Relaxed surfaces of RbLiSnF6 (P-31c)

Miller indices refer to the conventional cell with roughly a = 5.3 Å, c = 12.0 Å. A slab's termination, or an adsorbate's site, needn't be the most stable one. Unless it was free, the lattice is the bulk crystal's, which may come from another functional.

A (10-10) slab (36 F, 6 Li, 6 Rb and 6 Sn atoms), relaxed in r2SCAN+rVV10:
54
Lattice="5.2986 0 0 0 12.1537 0 0 0 31.1958" pbc="T T F"
F 4.258 2.029 8.1
F 1.041 4.048 8.1
Li 2.649 3.038 8.222
F 1.599 1.868 9.305
F 3.7 4.208 9.305
Sn 0 3.038 9.439
F 4.599 1.945 10.916
F 0.7 4.132 10.916
Rb 2.591 6.134 11.046
Rb 2.708 12.097 11.046
F 4.677 7.882 11.17
F 0.621 10.349 11.17
Li 0 3.038 12.508
Sn 0 9.115 12.554
F 1.689 1.93 12.685
F 3.61 4.147 12.685
F 1.652 8.029 12.746
F 3.646 10.201 12.746
F 4.272 1.926 13.821
F 1.027 4.151 13.821
F 4.353 8.038 13.926
F 0.946 10.193 13.926
Sn 2.649 3.038 14.014
Li 2.649 9.115 14.108
F 2.005 1.914 15.497
F 3.293 4.163 15.497
Rb 0 0 15.598
Rb 0 6.077 15.598
F 2.005 7.991 15.699
F 3.293 10.24 15.699
Li 2.649 3.038 17.088
Sn 2.649 9.115 17.182
F 4.353 1.961 17.269
F 0.946 4.116 17.269
F 4.272 8.003 17.375
F 1.027 10.228 17.375
F 1.652 1.953 18.449
F 3.646 4.124 18.449
F 1.689 8.007 18.511
F 3.61 10.224 18.511
Sn 0 3.038 18.641
Li 0 9.115 18.688
F 4.677 1.805 20.026
F 0.621 4.272 20.026
Rb 2.591 0.057 20.15
Rb 2.708 6.02 20.15
F 4.599 8.022 20.28
F 0.7 10.209 20.28
Sn 0 9.115 21.757
F 1.599 7.945 21.891
F 3.7 10.285 21.891
Li 2.649 9.115 22.973
F 4.258 8.106 23.096
F 1.041 10.124 23.096

A (11-24) slab (72 F, 12 Li, 12 Rb and 12 Sn atoms), relaxed in r2SCAN+rVV10:
108
Lattice="9.1775 0 0 0 16.125 0 0 0 29.7895" pbc="T T F"
F 1.373 3.612 7.888
F 7.805 11.675 7.888
Sn 1.481 3.835 9.782
F 2.994 5.083 9.848
F 0.148 5.343 9.777
Sn 7.697 11.897 9.782
F 6.183 13.145 9.848
F 9.03 13.406 9.777
Rb 0.347 0.04 9.869
Rb 8.83 8.102 9.869
F 2.419 2.117 10.022
F 6.758 10.179 10.022
F 8.928 2.821 10.106
F 6.36 5.505 10.107
F 0.25 10.884 10.106
F 2.818 13.567 10.107
Li 7.836 4.34 10.259
Li 1.341 12.402 10.259
F 4.467 6.976 11.714
F 4.71 15.038 11.714
F 1.648 4.093 11.759
Li 2.958 5.603 11.751
F 1.559 7.257 11.792
F 7.53 12.156 11.759
Li 6.219 13.665 11.751
F 7.618 15.32 11.792
Rb 4.376 1.688 11.911
Rb 4.802 9.75 11.911
Sn 6.019 5.809 12.027
F 7.242 7.368 11.973
Sn 3.158 13.872 12.027
F 1.935 15.431 11.973
F 7.427 4.407 12.133
F 1.75 12.47 12.133
F 4.631 4.43 12.263
F 4.547 12.493 12.263
F 9.148 0.769 13.599
F 0.03 8.832 13.599
F 2.655 5.909 13.744
Sn 1.466 7.486 13.745
F 6.522 13.971 13.744
Sn 7.712 15.549 13.745
F 6.304 0.808 13.757
F 2.873 8.87 13.757
Rb 0.203 3.532 13.971
F 6.167 6.141 13.963
Li 7.59 7.604 13.982
Rb 8.975 11.594 13.971
F 3.011 14.204 13.963
Li 1.587 15.667 13.982
F 2.871 1.055 14.084
F 9.088 6.304 14.062
F 6.307 9.117 14.084
F 0.09 14.367 14.062
F 4.679 2.401 15.727
F 1.718 7.651 15.705
F 4.499 10.464 15.727
F 7.46 15.714 15.705
Li 6.176 1.101 15.807
F 7.599 2.564 15.826
Rb 4.386 5.174 15.819
Li 3.001 9.164 15.807
F 1.578 10.627 15.826
Rb 4.791 13.236 15.819
Sn 3.123 1.219 16.044
F 1.934 2.797 16.045
F 7.462 7.898 16.032
Sn 6.054 9.282 16.044
F 7.244 10.859 16.045
F 1.715 15.96 16.032
F 4.618 7.936 16.191
F 4.559 15.999 16.191
F 9.136 4.275 17.526
F 0.042 12.338 17.526
F 6.339 4.298 17.656
F 2.839 12.361 17.656
F 6.524 1.337 17.816
Sn 7.747 2.896 17.762
F 2.653 9.4 17.816
Sn 1.431 10.959 17.762
Rb 0.213 7.018 17.879
Rb 8.964 15.08 17.879
F 3.029 1.448 17.997
Li 1.631 3.103 18.039
F 2.941 4.612 18.031
F 6.148 9.511 17.997
Li 7.547 11.165 18.039
F 6.237 12.675 18.031
F 0.122 1.73 18.075
F 9.056 9.792 18.075
Li 5.93 4.366 19.53
Li 3.247 12.428 19.53
F 7.407 3.201 19.682
F 4.838 5.885 19.683
F 1.771 11.263 19.682
F 4.339 13.947 19.683
F 2.169 6.589 19.767
F 7.008 14.652 19.767
Rb 4.936 0.603 19.92
F 1.594 3.623 19.941
Rb 4.241 8.666 19.92
F 7.583 11.685 19.941
F 4.441 3.362 20.013
Sn 3.108 4.871 20.007
F 4.736 11.425 20.013
Sn 6.069 12.934 20.007
F 3.216 5.093 21.902
F 5.961 13.156 21.902

A (10-11) slab (72 F, 12 Li, 12 Rb and 12 Sn atoms), relaxed in r2SCAN+rVV10:
108
Lattice="10.5972 0 0 2.6493 12.9911 0 0 0 28.7789" pbc="T T F"
F 4.317 1.281 8.029
F 9.557 1.329 7.998
Rb 10.211 5.707 8.256
Li 2.724 2.216 8.432
Li 7.931 2.136 8.565
F 1.054 3.227 8.572
F 7.756 7.037 8.742
F 6.361 3.132 8.781
F 1.635 0.767 9.004
F 1.555 7.412 8.957
F 6.91 0.687 9.215
Sn 10.653 1.813 9.568
F 8.817 9.442 9.557
F 2.966 9.695 9.638
Sn 5.288 1.742 9.688
F 9.118 3.064 9.8
F 3.676 2.881 9.916
Rb 10.798 11.221 10.072
Rb 5.207 11.251 10.104
F 4.119 6.931 10.158
Sn 8.028 7.905 10.468
Sn 2.526 8.005 10.547
F 9.955 0.288 10.576
F 9.656 6.749 10.598
F 4.528 0.22 10.672
F 6.327 8.884 10.731
F 0.788 2.341 11.305
F 6.968 6.511 11.403
F 11.582 8.969 11.375
F 5.948 2.281 11.456
F 1.714 6.529 11.605
Li 5.263 7.411 11.73
F 3.688 8.587 12.064
Rb 7.898 4.135 12.242
Li 10.559 7.465 12.161
F 8.8 8.554 12.177
F 9.645 12.63 12.187
F 4.394 12.609 12.319
Rb 2.699 4.093 12.361
Li 10.689 0.727 12.47
Li 5.275 0.663 12.554
F 8.979 1.692 12.941
F 4.683 5.881 12.964
F 3.65 1.627 13.222
F 9.852 5.817 13.22
F 12.271 12.198 13.18
F 6.942 12.139 13.449
Sn 8.014 0.185 13.788
F 5.984 7.978 13.83
Sn 2.656 0.103 14.015
F 11.114 7.934 14.019
F 6.396 1.278 14.096
F 1.049 1.257 14.163
Rb 2.565 9.763 14.27
Rb 8.033 9.736 14.509
F 6.899 5.25 14.616
F 1.552 5.23 14.683
Sn 5.292 6.404 14.764
F 10.08 11.565 14.76
F 4.614 11.521 14.949
Sn 10.531 6.322 14.991
F 3.656 7.36 15.33
F 8.693 0.691 15.559
F 4.298 4.881 15.557
F 8.923 7.301 15.599
F 3.265 0.627 15.815
F 9.566 4.816 15.838
Li 2.673 5.844 16.225
Li 7.856 5.781 16.309
Rb 5.248 2.415 16.418
Rb 10.648 2.373 16.537
F 6.203 6.89 16.46
F 11.549 6.869 16.591
F 12.394 10.945 16.602
Li 10.636 12.034 16.617
F 6.909 10.912 16.715
Li 5.334 12.088 17.049
F 8.883 12.97 17.174
F 2 4.227 17.323
F 9.613 10.53 17.404
F 3.63 12.988 17.376
F 7.16 4.167 17.473
F 4.271 10.615 18.048
F 3.42 6.287 18.107
F 8.59 6.22 18.203
Sn 8.071 11.493 18.231
F 11.538 12.75 18.181
Sn 2.569 11.594 18.311
F 6.479 12.568 18.62
Rb 5.39 8.248 18.675
Rb 10.396 8.278 18.707
F 4.272 3.627 18.862
F 9.427 3.444 18.979
Sn 2.66 4.766 19.091
F 7.631 9.804 19.141
Sn 7.892 4.694 19.211
F 12.377 10.057 19.222
F 11.635 5.821 19.564
F 6.313 5.74 19.775
F 9.042 12.087 19.822
F 1.587 3.376 19.998
F 2.841 12.462 20.037
F 6.894 3.281 20.207
Li 10.614 4.372 20.213
Li 5.224 4.292 20.347
Rb 8.334 0.801 20.523
F 3.631 5.226 20.75
F 8.988 5.179 20.781

A (11-20) slab (48 F, 8 Li, 8 Rb and 8 Sn atoms), relaxed in r2SCAN+rVV10 with the first 28 atoms held:
72
Lattice="9.1775 0 0 0 12.1537 0 0 0 27.0898" pbc="T T F"
F 4.623 1.926 11.568
F 4.554 8.003 11.568
Rb 0 0 12.22
Li 3.059 3.038 12.22
Sn 6.118 3.038 12.22
Rb 0 6.077 12.22
Sn 3.059 9.115 12.22
Li 6.118 9.115 12.22
F 4.623 4.151 12.873
F 4.554 10.227 12.873
F 1.712 4.151 13.249
F 7.431 4.151 13.189
F 1.747 10.227 13.189
F 7.465 10.227 13.249
F 6.301 1.926 13.841
F 2.877 8.003 13.841
F 2.842 1.926 13.901
F 6.335 8.003 13.901
F 0.035 1.926 14.217
F 9.143 8.003 14.217
Rb 4.589 0 14.87
Sn 1.53 3.038 14.87
Li 7.648 3.038 14.87
Rb 4.589 6.077 14.87
Li 1.53 9.115 14.87
Sn 7.648 9.115 14.87
F 0.035 4.151 15.522
F 9.143 10.227 15.522
F 2.037 4.522 8.196
F 7.141 10.599 8.196
F 2.997 1.928 8.71
F 6.181 8.005 8.71
F 0.096 2.244 8.78
F 9.081 8.321 8.78
Sn 1.704 3.145 9.513
Rb 4.461 6.062 9.465
Sn 7.473 9.221 9.513
Rb 4.716 12.138 9.465
Li 7.975 3.114 9.845
Li 1.203 9.191 9.845
F 0.202 4.211 10.335
F 8.975 10.288 10.335
F 6.359 4.11 10.554
F 2.819 10.187 10.554
F 3.01 4.132 10.658
F 6.167 10.208 10.658
F 1.676 1.986 11.138
F 7.501 8.063 11.138
F 7.418 1.909 11.225
F 1.76 7.985 11.225
F 2.829 4.168 15.865
F 6.348 10.245 15.865
F 6.265 4.091 15.952
F 2.912 10.168 15.952
F 7.599 1.945 16.432
F 1.578 8.022 16.432
F 1.77 1.967 16.536
F 7.408 8.044 16.536
F 4.791 1.866 16.755
F 4.386 7.943 16.755
Li 3.386 2.963 17.245
Li 5.792 9.039 17.245
Rb 9.05 0.015 17.624
Sn 6.293 2.932 17.577
Rb 0.127 6.092 17.624
Sn 2.885 9.009 17.577
F 4.685 3.833 18.309
F 4.492 9.91 18.309
F 7.585 4.148 18.38
F 1.592 10.225 18.38
F 6.626 1.555 18.894
F 2.552 7.632 18.894

A (0001) slab (24 F, 4 Li, 4 Rb and 4 Sn atoms), relaxed in r2SCAN+rVV10:
36
Lattice="5.2986 0 0 0 9.1775 0 0 0 28.0537" pbc="T T F"
Rb 0.083 0.029 8.286
F 1.632 2.713 9.817
F 4.605 4.605 9.847
F 1.563 6.412 9.752
F 2.102 0.024 9.897
F 4.278 1.685 9.95
F 4.316 7.468 9.892
Li 5.29 3.087 10.921
Sn 0.014 6.078 10.914
Li 2.657 7.611 11.003
Sn 2.634 1.565 11.052
F 0.726 4.592 12.005
F 0.985 1.707 12.117
F 3.585 2.912 12.113
F 3.723 6.286 12.077
F 0.99 7.37 12.067
F 3.265 0.073 12.176
Rb 2.604 4.681 14.029
Rb 0.045 9.085 14.025
F 4.363 1.677 15.94
F 1.665 2.882 15.936
F 4.683 4.515 15.877
F 1.659 6.396 15.987
F 4.225 7.481 15.977
F 1.924 9.174 16.049
Sn 0.016 3.024 17.002
Li 2.658 1.502 17.133
Li 5.291 6.156 17.051
Sn 2.635 7.688 17.14
F 3.67 2.904 18.104
F 1.017 1.876 18.236
F 0.547 4.565 18.157
F 3.632 6.298 18.162
F 3.343 9.162 18.206
F 1.087 7.354 18.302
Rb 2.566 4.56 19.767

A (10-10) slab (60 F, 10 Li, 10 Rb and 10 Sn atoms), relaxed in r2SCAN+rVV10 with the first 34 atoms held:
90
Lattice="5.2986 0 0 0 12.1537 0 0 0 40.3733" pbc="T T F"
F 1.997 8.003 15.632
F 3.302 10.227 15.632
Li 2.649 3.038 17.127
Sn 2.649 9.115 17.127
F 4.33 1.926 17.345
F 0.969 4.151 17.345
F 4.27 8.003 17.31
F 1.028 10.227 17.31
F 1.681 8.003 18.44
F 3.618 10.227 18.44
F 1.621 1.926 18.475
F 3.678 4.151 18.475
Sn 0 3.038 18.657
Li 0 9.115 18.657
Rb 2.649 0 20.187
F 4.646 1.926 20.152
F 0.652 4.151 20.152
Rb 2.649 6.077 20.187
F 4.646 8.003 20.221
F 0.652 10.227 20.221
Li 0 3.038 21.716
Sn 0 9.115 21.716
F 1.681 1.926 21.933
F 3.618 4.151 21.933
F 1.621 8.003 21.899
F 3.678 10.227 21.899
F 4.33 8.003 23.029
F 0.969 10.227 23.029
F 4.27 1.926 23.063
F 1.028 4.151 23.063
Sn 2.649 3.038 23.246
Li 2.649 9.115 23.246
F 1.997 1.926 24.741
F 3.302 4.151 24.741
F 4.26 2.024 8.137
F 1.038 4.052 8.137
Li 2.649 3.038 8.244
F 1.601 1.874 9.335
F 3.697 4.203 9.335
Sn 0 3.038 9.473
F 4.602 1.946 10.954
F 0.697 4.13 10.954
Rb 2.608 6.126 11.062
F 4.691 7.876 11.131
F 0.607 10.355 11.131
Rb 2.691 12.104 11.062
Li 0 3.038 12.541
Sn 0 9.115 12.517
F 1.687 1.927 12.732
F 3.612 4.15 12.732
F 1.659 8.042 12.708
F 3.639 10.189 12.708
F 4.27 1.926 13.865
F 1.028 4.151 13.865
F 4.361 8.023 13.882
F 0.938 10.207 13.882
Sn 2.649 3.038 14.055
Li 2.649 9.115 14.068
F 1.994 1.928 15.546
F 3.305 4.149 15.546
Rb 0.002 6.09 15.601
Rb 5.296 12.14 15.601
Rb 0.002 0.013 24.773
Rb 5.296 6.063 24.773
F 1.994 8.005 24.827
F 3.305 10.226 24.827
Li 2.649 3.038 26.305
Sn 2.649 9.115 26.318
F 4.361 1.946 26.491
F 0.938 4.131 26.491
F 4.27 8.003 26.509
F 1.028 10.228 26.509
F 1.687 8.004 27.642
F 3.612 10.227 27.642
F 1.659 1.965 27.666
F 3.639 4.112 27.666
Li 0 9.115 27.832
Sn 0 3.038 27.856
F 4.691 1.799 29.243
F 0.607 4.278 29.243
Rb 2.608 0.049 29.312
Rb 2.691 6.027 29.312
F 4.602 8.023 29.419
F 0.697 10.207 29.419
Sn 0 9.115 30.9
F 1.601 7.951 31.038
F 3.697 10.279 31.038
Li 2.649 9.115 32.129
F 4.26 8.101 32.236
F 1.038 10.129 32.236
